Relaxed structures: amorphous La0.8Si0.2O1.37N0.15 on GaN

The learned potential PET-MAD made the insulator by melting and quenching. DFT then relaxed each cell, the stacks only partly.

A periodic stack with two interfaces, and hydrogen caps where the channel is cut (Ga120H18La32N126O64Si8), relaxed in r2SCAN:
368
Lattice="9.5674 5.5237 0 -9.5674 5.5237 0 0 0 48.3762" pbc="T T T"
Ga 3.082 5.42 0.005
Ga -3.459 5.504 0
Ga 6.408 5.552 0.053
Ga 0.045 0.034 0.209
Ga -1.599 2.786 0.32
N 3.227 1.903 0.495
N 4.793 4.65 0.641
N -7.887 4.669 0.567
N -1.705 4.651 0.57
N 3.158 7.276 0.639
N -3.142 7.363 0.594
N 0.044 7.438 0.609
N -3.172 1.835 0.683
N 1.44 4.575 0.67
N -1.553 10.132 0.652
N -0.042 1.836 0.776
N -4.827 4.423 0.79
Ga 3.201 1.856 2.504
Ga -3.183 7.374 2.546
Ga -7.942 4.602 2.573
Ga -1.609 4.634 2.594
Ga 1.573 4.6 2.585
Ga 4.777 4.603 2.577
Ga 0.006 7.384 2.555
Ga 3.184 7.352 2.569
Ga 6.361 7.36 2.634
Ga -1.596 10.116 2.603
Ga 0.011 1.842 2.692
Ga -4.79 4.58 2.656
N 0 0 3.237
N -4.784 2.762 3.237
N -1.595 2.762 3.237
N 1.595 2.762 3.237
N 4.784 2.762 3.237
N -6.378 5.524 3.237
N -3.189 5.524 3.237
N 0 5.524 3.237
N 3.189 5.524 3.237
N 6.378 5.524 3.237
N -1.595 8.286 3.237
N 1.595 8.286 3.237
Ga 0 0 5.194
Ga -4.784 2.762 5.194
Ga -1.595 2.762 5.194
Ga 1.595 2.762 5.194
Ga 4.784 2.762 5.194
Ga -6.378 5.524 5.194
Ga -3.189 5.524 5.194
Ga 0 5.524 5.194
Ga 3.189 5.524 5.194
Ga 6.378 5.524 5.194
Ga -1.595 8.286 5.194
Ga 1.595 8.286 5.194
N -3.189 1.841 5.835
N 0 1.841 5.835
N 3.189 1.841 5.835
N -7.973 4.603 5.835
N -4.784 4.603 5.835
N -1.595 4.603 5.835
N 1.595 4.603 5.835
N 4.784 4.603 5.835
N 7.973 4.603 5.835
N -3.189 7.365 5.835
N 0 7.365 5.835
N 3.189 7.365 5.835
Ga -3.189 1.841 7.792
Ga 0 1.841 7.792
Ga 3.189 1.841 7.792
Ga -7.973 4.603 7.792
Ga -4.784 4.603 7.792
Ga -1.595 4.603 7.792
Ga 1.595 4.603 7.792
Ga 4.784 4.603 7.792
Ga 7.973 4.603 7.792
Ga -3.189 7.365 7.792
Ga 0 7.365 7.792
Ga 3.189 7.365 7.792
N 0 0 8.432
N -4.784 2.762 8.432
N -1.595 2.762 8.432
N 1.595 2.762 8.432
N 4.784 2.762 8.432
N -6.378 5.524 8.432
N -3.189 5.524 8.432
N 0 5.524 8.432
N 3.189 5.524 8.432
N 6.378 5.524 8.432
N -1.595 8.286 8.432
N 1.595 8.286 8.432
Ga 0 0 10.389
Ga -4.784 2.762 10.389
Ga -1.595 2.762 10.389
Ga 1.595 2.762 10.389
Ga 4.784 2.762 10.389
Ga -6.378 5.524 10.389
Ga -3.189 5.524 10.389
Ga 0 5.524 10.389
Ga 3.189 5.524 10.389
Ga 6.378 5.524 10.389
Ga -1.595 8.286 10.389
Ga 1.595 8.286 10.389
N -3.189 1.841 11.029
N 0 1.841 11.029
N 3.189 1.841 11.029
N -7.973 4.603 11.029
N -4.784 4.603 11.029
N -1.595 4.603 11.029
N 1.595 4.603 11.029
N 4.784 4.603 11.029
N 7.973 4.603 11.029
N -3.189 7.365 11.029
N 0 7.365 11.029
N 3.189 7.365 11.029
H -3.189 1.841 12.049
H 0 1.841 12.049
H 3.189 1.841 12.049
H -7.973 4.603 12.049
H -1.595 4.603 12.049
H 4.784 4.603 12.049
H -3.189 7.365 12.049
H 0 7.365 12.049
H 3.189 7.365 12.049
H -3.189 1.841 16.009
H 0 1.841 16.009
H 3.189 1.841 16.009
H -7.973 4.603 16.009
H -1.595 4.603 16.009
H 4.784 4.603 16.009
H -3.189 7.365 16.009
H 0 7.365 16.009
H 3.189 7.365 16.009
N -3.189 1.841 17.029
N 0 1.841 17.029
N 3.189 1.841 17.029
N -7.973 4.603 17.029
N -4.784 4.603 17.029
N -1.595 4.603 17.029
N 1.595 4.603 17.029
N 4.784 4.603 17.029
N 7.973 4.603 17.029
N -3.189 7.365 17.029
N 0 7.365 17.029
N 3.189 7.365 17.029
Ga 0 0 17.669
Ga -4.784 2.762 17.669
Ga -1.595 2.762 17.669
Ga 1.595 2.762 17.669
Ga 4.784 2.762 17.669
Ga -6.378 5.524 17.669
Ga -3.189 5.524 17.669
Ga 0 5.524 17.669
Ga 3.189 5.524 17.669
Ga 6.378 5.524 17.669
Ga -1.595 8.286 17.669
Ga 1.595 8.286 17.669
N 0 0 19.626
N -4.784 2.762 19.626
N -1.595 2.762 19.626
N 1.595 2.762 19.626
N 4.784 2.762 19.626
N -6.378 5.524 19.626
N -3.189 5.524 19.626
N 0 5.524 19.626
N 3.189 5.524 19.626
N 6.378 5.524 19.626
N -1.595 8.286 19.626
N 1.595 8.286 19.626
Ga -3.189 1.841 20.266
Ga 0 1.841 20.266
Ga 3.189 1.841 20.266
Ga -7.973 4.603 20.266
Ga -4.784 4.603 20.266
Ga -1.595 4.603 20.266
Ga 1.595 4.603 20.266
Ga 4.784 4.603 20.266
Ga 7.973 4.603 20.266
Ga -3.189 7.365 20.266
Ga 0 7.365 20.266
Ga 3.189 7.365 20.266
N -3.189 1.841 22.223
N 0 1.841 22.223
N 3.189 1.841 22.223
N -7.973 4.603 22.223
N -4.784 4.603 22.223
N -1.595 4.603 22.223
N 1.595 4.603 22.223
N 4.784 4.603 22.223
N 7.973 4.603 22.223
N -3.189 7.365 22.223
N 0 7.365 22.223
N 3.189 7.365 22.223
Ga 0 0 22.863
Ga -4.784 2.762 22.863
Ga -1.595 2.762 22.863
Ga 1.595 2.762 22.863
Ga 4.784 2.762 22.863
Ga -6.378 5.524 22.863
Ga -3.189 5.524 22.863
Ga 0 5.524 22.863
Ga 3.189 5.524 22.863
Ga 6.378 5.524 22.863
Ga -1.595 8.286 22.863
Ga 1.595 8.286 22.863
N 0 0 24.82
N -4.784 2.762 24.82
N -1.595 2.762 24.82
N 1.595 2.762 24.82
N 4.784 2.762 24.82
N -6.378 5.524 24.82
N -3.189 5.524 24.82
N 0 5.524 24.82
N 3.189 5.524 24.82
N 6.378 5.524 24.82
N -1.595 8.286 24.82
N 1.595 8.286 24.82
Ga -0.023 1.835 25.429
Ga -7.97 4.613 25.416
Ga -6.347 7.345 25.426
Ga 0.003 7.348 25.438
Ga 3.193 7.369 25.399
Ga -3.196 1.845 25.53
Ga -4.775 4.565 25.523
Ga -1.594 4.605 25.515
Ga 1.616 4.646 25.464
Ga 4.79 4.611 25.511
Ga 7.973 4.625 25.451
Ga -3.226 7.365 25.48
N -7.965 4.642 27.314
N 3.095 7.402 27.253
N 0.014 1.851 27.396
N 4.828 4.644 27.437
N -6.345 7.314 27.392
N -0.047 7.32 27.423
N -1.532 10.141 27.426
N -3.166 1.839 27.489
N -4.756 4.489 27.484
N -1.572 4.628 27.468
N 1.696 4.641 27.455
N -3.296 7.432 27.475
Ga 1.645 2.769 27.649
Ga -1.642 8.283 27.77
Ga 1.565 8.313 27.859
Ga -9.5 5.542 28.041
Ga -6.327 5.457 28.007
Ga -1.581 2.779 28.142
Ga -3.228 5.538 28.129
Ga 4.63 2.877 28.23
Ga 0.054 5.477 28.153
Ga 6.423 5.531 28.173
Ga 3.331 5.699 28.199
Ga 4.667 8.066 28.236
N 4.106 6.79 29.642
O 1.313 8.638 29.657
O 3.742 3.343 29.833
O -6.498 5.245 29.82
O -1.217 2.741 29.926
O 6.801 5.265 29.945
O -9.093 5.598 29.907
O -3.211 5.825 29.882
O 0.432 5.321 29.958
Si -7.86 4.568 30.333
La 1.575 3.368 31.038
La -1.837 4.763 31.249
La 4.875 5.256 31.252
La -1.315 0.88 31.545
La 1.249 7.079 31.532
O 1.785 9.684 31.882
O 2.528 5.194 32.078
O -0.679 6.46 32.286
N -0.577 2.988 32.795
O 6.312 6.501 32.832
O 2.081 2.586 33.193
O -0.909 10.253 33.172
O -3.076 5.053 33.29
O 4.844 3.894 33.576
La -4.497 6.978 33.653
Si 0.588 2.648 33.988
La 1.127 9.968 34.025
O 1.273 7.279 34.207
La 2.88 4.761 34.35
La -2.861 2.931 34.465
La -1.156 6.093 34.538
O -2.581 7.841 34.483
La 6.898 4.655 34.624
O 0.315 1.26 34.814
O -6.544 5.638 34.824
O 0.861 3.899 35.065
O -4.975 3.554 35.575
O -4.214 6.092 35.788
Si 1.534 7.331 35.836
Si -5.474 5.063 35.91
O 6.177 6.541 35.903
O -1.767 4.32 36.11
O 2.853 6.424 36.125
O 1.561 8.891 36.276
O 0.258 6.652 36.627
La -8.455 6.039 36.985
O -0.931 10.199 37.236
La 4.713 7.429 37.298
O -6.079 5.312 37.407
La -0.085 4.384 37.61
O 5.195 3.09 37.761
O 1.347 2.594 37.864
La -3.505 6.46 38.047
O -3.985 3.877 38.54
La 0.182 8.581 38.495
La 6.741 4.525 38.772
O -1.862 7.734 38.861
La 3.274 3.145 39.003
O 4.203 5.648 39.002
O 2.621 7.787 39.026
O -8.235 5.243 39.175
O -2.81 1.639 39.36
O 1.625 5.241 39.455
Si -2.923 3.255 39.619
O -1.546 4.103 39.626
La -6.104 4.535 39.737
Si 2.843 6.304 39.666
O -5.041 6.637 39.957
O -0.956 9.948 40.354
La 0.229 0.797 40.992
O 2.181 2.577 41.056
O -3.7 3.433 41.075
O 5.748 4.104 41.181
O 3.113 6.418 41.269
La 5.519 6.501 41.547
O -7.17 5.29 41.76
La 1.703 4.599 42.105
La -5.535 7.221 42.253
La -1.858 9.196 42.344
O 7.744 6.339 42.403
La -2.18 4.784 42.492
O -0.207 3.672 42.93
Si -7.609 4.715 43.232
O 0.334 10.132 43.254
O -1.355 6.93 43.432
O -4.063 5.866 43.538
O 2.563 8.793 43.613
O 3.214 3.416 43.763
O 5.347 7.189 43.814
O -6.901 5.802 44.22
O 1.722 5.83 44.175
O 6.597 4.437 44.347
La -2.106 1.468 44.578
O -2.312 3.937 44.774
La 0.628 7.839 44.879
La -5.112 3.776 45.014
La 4.02 5.439 44.987
La 0.365 4.178 45.259
La -2.731 6.457 45.448
La 3.169 1.951 45.727
Si 6.699 3.994 45.932
N 5.231 3.197 46.337
N -1.52 8.561 46.328
N 0.933 2.28 46.534
O -0.473 5.864 46.541
O 1.985 8.53 46.511
O 6.729 5.541 46.59
O 4.894 7.751 46.574
O 2.725 4.852 46.673
N -4.776 5.663 46.798
Ga 4.912 2.857 48.225
Ga -1.519 8.311 48.219
Ga 1.469 2.752 48.287
Ga -6.169 5.51 48.304
Ga -0.08 5.613 48.346
Ga 4.751 8.158 48.341
Ga 1.676 8.313 48.285

A periodic stack with two interfaces, and hydrogen caps where the channel is cut (Ga120H18La32N126O64Si8), relaxed in r2SCAN:
368
Lattice="9.5674 5.5237 0 -9.5674 5.5237 0 0 0 47.084" pbc="T T T"
Ga -4.718 2.798 0.016
Ga -1.577 2.775 0.037
Ga 6.381 5.575 0.045
Ga 1.598 2.752 0.098
Ga 0.023 5.431 0.116
Ga 0.002 0.006 0.351
N -4.752 4.659 0.549
N -7.941 4.6 0.564
N 0.029 7.337 0.566
N -6.33 7.391 0.591
N -3.138 7.392 0.638
N 3.222 7.391 0.575
N 0.005 1.842 0.732
N -3.161 1.871 0.707
N -1.597 4.589 0.707
N 1.64 4.583 0.716
N 4.818 4.635 0.655
N 7.966 4.618 0.671
Ga -4.773 4.618 2.532
Ga 0.004 7.364 2.549
Ga 3.194 7.366 2.548
Ga -3.187 1.847 2.619
Ga -7.942 4.589 2.583
Ga -1.606 4.605 2.614
Ga 1.605 4.605 2.628
Ga 4.783 4.603 2.585
Ga 7.951 4.592 2.631
Ga -6.361 7.367 2.557
Ga -3.184 7.365 2.566
Ga -0.004 1.86 2.665
N 0 0 3.237
N -4.784 2.762 3.237
N -1.595 2.762 3.237
N 1.595 2.762 3.237
N 4.784 2.762 3.237
N -6.378 5.524 3.237
N -3.189 5.524 3.237
N 0 5.524 3.237
N 3.189 5.524 3.237
N 6.378 5.524 3.237
N -1.595 8.286 3.237
N 1.595 8.286 3.237
Ga 0 0 5.194
Ga -4.784 2.762 5.194
Ga -1.595 2.762 5.194
Ga 1.595 2.762 5.194
Ga 4.784 2.762 5.194
Ga -6.378 5.524 5.194
Ga -3.189 5.524 5.194
Ga 0 5.524 5.194
Ga 3.189 5.524 5.194
Ga 6.378 5.524 5.194
Ga -1.595 8.286 5.194
Ga 1.595 8.286 5.194
N -3.189 1.841 5.835
N 0 1.841 5.835
N 3.189 1.841 5.835
N -7.973 4.603 5.835
N -4.784 4.603 5.835
N -1.595 4.603 5.835
N 1.595 4.603 5.835
N 4.784 4.603 5.835
N 7.973 4.603 5.835
N -3.189 7.365 5.835
N 0 7.365 5.835
N 3.189 7.365 5.835
Ga -3.189 1.841 7.791
Ga 0 1.841 7.791
Ga 3.189 1.841 7.791
Ga -7.973 4.603 7.791
Ga -4.784 4.603 7.791
Ga -1.595 4.603 7.791
Ga 1.595 4.603 7.791
Ga 4.784 4.603 7.791
Ga 7.973 4.603 7.791
Ga -3.189 7.365 7.791
Ga 0 7.365 7.791
Ga 3.189 7.365 7.791
N 0 0 8.432
N -4.784 2.762 8.432
N -1.595 2.762 8.432
N 1.595 2.762 8.432
N 4.784 2.762 8.432
N -6.378 5.524 8.432
N -3.189 5.524 8.432
N 0 5.524 8.432
N 3.189 5.524 8.432
N 6.378 5.524 8.432
N -1.595 8.286 8.432
N 1.595 8.286 8.432
Ga 0 0 10.389
Ga -4.784 2.762 10.389
Ga -1.595 2.762 10.389
Ga 1.595 2.762 10.389
Ga 4.784 2.762 10.389
Ga -6.378 5.524 10.389
Ga -3.189 5.524 10.389
Ga 0 5.524 10.389
Ga 3.189 5.524 10.389
Ga 6.378 5.524 10.389
Ga -1.595 8.286 10.389
Ga 1.595 8.286 10.389
N -3.189 1.841 11.029
N 0 1.841 11.029
N 3.189 1.841 11.029
N -7.973 4.603 11.029
N -4.784 4.603 11.029
N -1.595 4.603 11.029
N 1.595 4.603 11.029
N 4.784 4.603 11.029
N 7.973 4.603 11.029
N -3.189 7.365 11.029
N 0 7.365 11.029
N 3.189 7.365 11.029
H -3.189 1.841 12.049
H 0 1.841 12.049
H 3.189 1.841 12.049
H -7.973 4.603 12.049
H -1.595 4.603 12.049
H 4.784 4.603 12.049
H -3.189 7.365 12.049
H 0 7.365 12.049
H 3.189 7.365 12.049
H -3.189 1.841 16.009
H 0 1.841 16.009
H 3.189 1.841 16.009
H -7.973 4.603 16.009
H -1.595 4.603 16.009
H 4.784 4.603 16.009
H -3.189 7.365 16.009
H 0 7.365 16.009
H 3.189 7.365 16.009
N -3.189 1.841 17.029
N 0 1.841 17.029
N 3.189 1.841 17.029
N -7.973 4.603 17.029
N -4.784 4.603 17.029
N -1.595 4.603 17.029
N 1.595 4.603 17.029
N 4.784 4.603 17.029
N 7.973 4.603 17.029
N -3.189 7.365 17.029
N 0 7.365 17.029
N 3.189 7.365 17.029
Ga 0 0 17.669
Ga -4.784 2.762 17.669
Ga -1.595 2.762 17.669
Ga 1.595 2.762 17.669
Ga 4.784 2.762 17.669
Ga -6.378 5.524 17.669
Ga -3.189 5.524 17.669
Ga 0 5.524 17.669
Ga 3.189 5.524 17.669
Ga 6.378 5.524 17.669
Ga -1.595 8.286 17.669
Ga 1.595 8.286 17.669
N 0 0 19.626
N -4.784 2.762 19.626
N -1.595 2.762 19.626
N 1.595 2.762 19.626
N 4.784 2.762 19.626
N -6.378 5.524 19.626
N -3.189 5.524 19.626
N 0 5.524 19.626
N 3.189 5.524 19.626
N 6.378 5.524 19.626
N -1.595 8.286 19.626
N 1.595 8.286 19.626
Ga -3.189 1.841 20.266
Ga 0 1.841 20.266
Ga 3.189 1.841 20.266
Ga -7.973 4.603 20.266
Ga -4.784 4.603 20.266
Ga -1.595 4.603 20.266
Ga 1.595 4.603 20.266
Ga 4.784 4.603 20.266
Ga 7.973 4.603 20.266
Ga -3.189 7.365 20.266
Ga 0 7.365 20.266
Ga 3.189 7.365 20.266
N -3.189 1.841 22.223
N 0 1.841 22.223
N 3.189 1.841 22.223
N -7.973 4.603 22.223
N -4.784 4.603 22.223
N -1.595 4.603 22.223
N 1.595 4.603 22.223
N 4.784 4.603 22.223
N 7.973 4.603 22.223
N -3.189 7.365 22.223
N 0 7.365 22.223
N 3.189 7.365 22.223
Ga 0 0 22.863
Ga -4.784 2.762 22.863
Ga -1.595 2.762 22.863
Ga 1.595 2.762 22.863
Ga 4.784 2.762 22.863
Ga -6.378 5.524 22.863
Ga -3.189 5.524 22.863
Ga 0 5.524 22.863
Ga 3.189 5.524 22.863
Ga 6.378 5.524 22.863
Ga -1.595 8.286 22.863
Ga 1.595 8.286 22.863
N 0 0 24.82
N -4.784 2.762 24.82
N -1.595 2.762 24.82
N 1.595 2.762 24.82
N 4.784 2.762 24.82
N -6.378 5.524 24.82
N -3.189 5.524 24.82
N 0 5.524 24.82
N 3.189 5.524 24.82
N 6.378 5.524 24.82
N -1.595 8.286 24.82
N 1.595 8.286 24.82
Ga 4.786 4.627 25.417
Ga -3.163 7.349 25.424
Ga -0.005 7.366 25.43
Ga 3.192 7.369 25.436
Ga -3.18 1.844 25.473
Ga 3.155 1.82 25.469
Ga -0.009 1.851 25.506
Ga -4.779 4.603 25.502
Ga -1.611 4.591 25.49
Ga 1.582 4.609 25.507
Ga 7.973 4.606 25.469
Ga 1.581 10.112 25.479
N -0.066 7.363 27.331
N -1.681 4.58 27.418
N 4.768 4.597 27.378
N 7.952 4.615 27.411
N 3.203 7.339 27.353
N 6.377 7.337 27.398
N -3.186 7.369 27.37
N 1.529 10.043 27.412
N -0.009 1.875 27.454
N -4.801 4.587 27.468
N 1.545 4.643 27.509
N -6.421 7.323 27.515
Ga -4.792 8.267 27.667
Ga 3.188 5.537 28.031
Ga -0.141 5.566 28.011
Ga 1.57 8.149 28.01
Ga 4.779 8.247 28.009
Ga -1.599 8.319 28.034
Ga -0.022 0.02 28.066
Ga -6.46 5.383 28.127
Ga 6.391 5.516 28.062
Ga -1.64 2.755 28.176
Ga 1.54 2.789 28.209
Ga -3.233 5.549 28.189
O -0.571 5.774 29.819
O 1.534 7.611 29.762
O 4.827 7.907 29.849
O -0.058 0.063 29.872
O -6.665 5.136 29.916
O 3.535 5.548 29.884
O 6.147 5.502 29.897
O -1.574 8.24 29.884
O -1.78 2.756 29.988
O 1.639 2.955 30.042
N -3.267 5.947 30.044
Si 4.863 6.366 30.437
Si -1.788 6.711 30.504
La -5.808 7.041 31.023
La 1.051 9.384 30.964
La 1.377 5.214 31.082
La -3.388 3.879 31.374
La -0.128 1.704 31.522
O 5.014 6.478 32.027
O -1.518 6.839 32.098
O -0.513 4.008 32.24
O -4.466 8.273 32.388
O -5.055 5.246 32.451
O 1.989 1.446 32.557
La 6.58 4.39 32.607
O -0.548 10.539 32.862
O 1.852 8.333 32.979
O 2.346 5.053 33.068
O -2.666 3.974 33.771
Si -1.014 3.953 33.803
La -6.996 5.004 33.928
La -3.63 6.539 33.92
La 3.519 6.833 34.056
La -0.134 7.587 34.16
O -0.422 2.521 34.354
O -2.346 8.532 34.403
La 2.334 3.149 34.476
O 6.203 6.033 34.618
O -0.524 5.243 34.669
O -5.793 6.883 34.883
La 8.669 5.718 35.253
O -5.752 3.626 35.446
O 4.223 4.483 35.441
O 1.892 6.782 35.632
O -8.272 5.649 35.843
Si 5.457 5.45 35.954
O -3.518 5.881 36.218
La -3.376 3.374 36.316
O -0.471 7.889 36.417
O 1.688 3.569 36.802
O 6.492 4.591 36.908
N 4.765 6.609 36.998
O -1.679 1.445 37.065
La 0.17 5.728 37.065
La -5.865 5.901 37.052
La -2.686 7.842 37.146
La 2.823 8.018 37.419
O -1.486 4.121 37.571
La 3.518 4.392 37.931
La 0.148 2.315 38.066
O -4.942 7.751 38.214
N -4.893 3.981 38.386
O 1.881 5.945 38.669
La 6.545 6.186 38.904
O -7.471 6.355 38.93
O -1.505 6.946 39.107
La -2.332 4.753 39.632
O -0.376 0.319 39.771
O 1.443 9.381 39.891
O -0.127 3.638 40.033
Si -8.335 5.46 40.009
O -2.745 2.484 40.28
O 4.391 6.247 40.276
O 3.442 3.855 40.486
La -5.499 7.009 40.484
La -5.219 3.165 40.587
La -1.089 8.744 40.605
N 6.275 4.282 40.661
Si 4.719 4.821 41.047
La 1.37 5.055 41.002
O -4.1 5.161 41.221
O -7.836 6.068 41.456
La -0.965 1.826 41.817
O 1.411 6.801 42.499
O -1.755 7.678 42.475
O 4.357 4.966 42.654
O -5.266 7.315 42.697
O -6.094 3.734 42.813
O -0.717 10.534 42.753
N 0.297 3.598 42.996
O -3.098 1.819 43.094
La -8.041 4.728 43.545
La 6.771 4.062 43.583
La -4.397 5.399 43.652
La 3.444 7.058 43.766
La 3.143 3.22 44.011
La -0.394 6.835 44.08
Si -0.052 3.451 44.633
Si -2.933 1.934 44.684
O -6.436 5.689 45.086
O 1.635 8.229 45.08
N -1.491 2.661 45.214
O 5.051 3.005 45.227
O -2.764 5.761 45.194
O -1.365 8.648 45.238
O -4.312 2.719 45.251
O 3.101 5.356 45.261
O 6.517 5.911 45.3
O 1.221 2.612 45.368
O 0.032 4.924 45.412
Ga -6.345 5.58 46.919
Ga 1.616 8.262 46.927
Ga -3.088 5.573 46.972
Ga -4.691 8.331 47.024
Ga -1.579 8.312 47.013
Ga 3.205 5.502 47.062
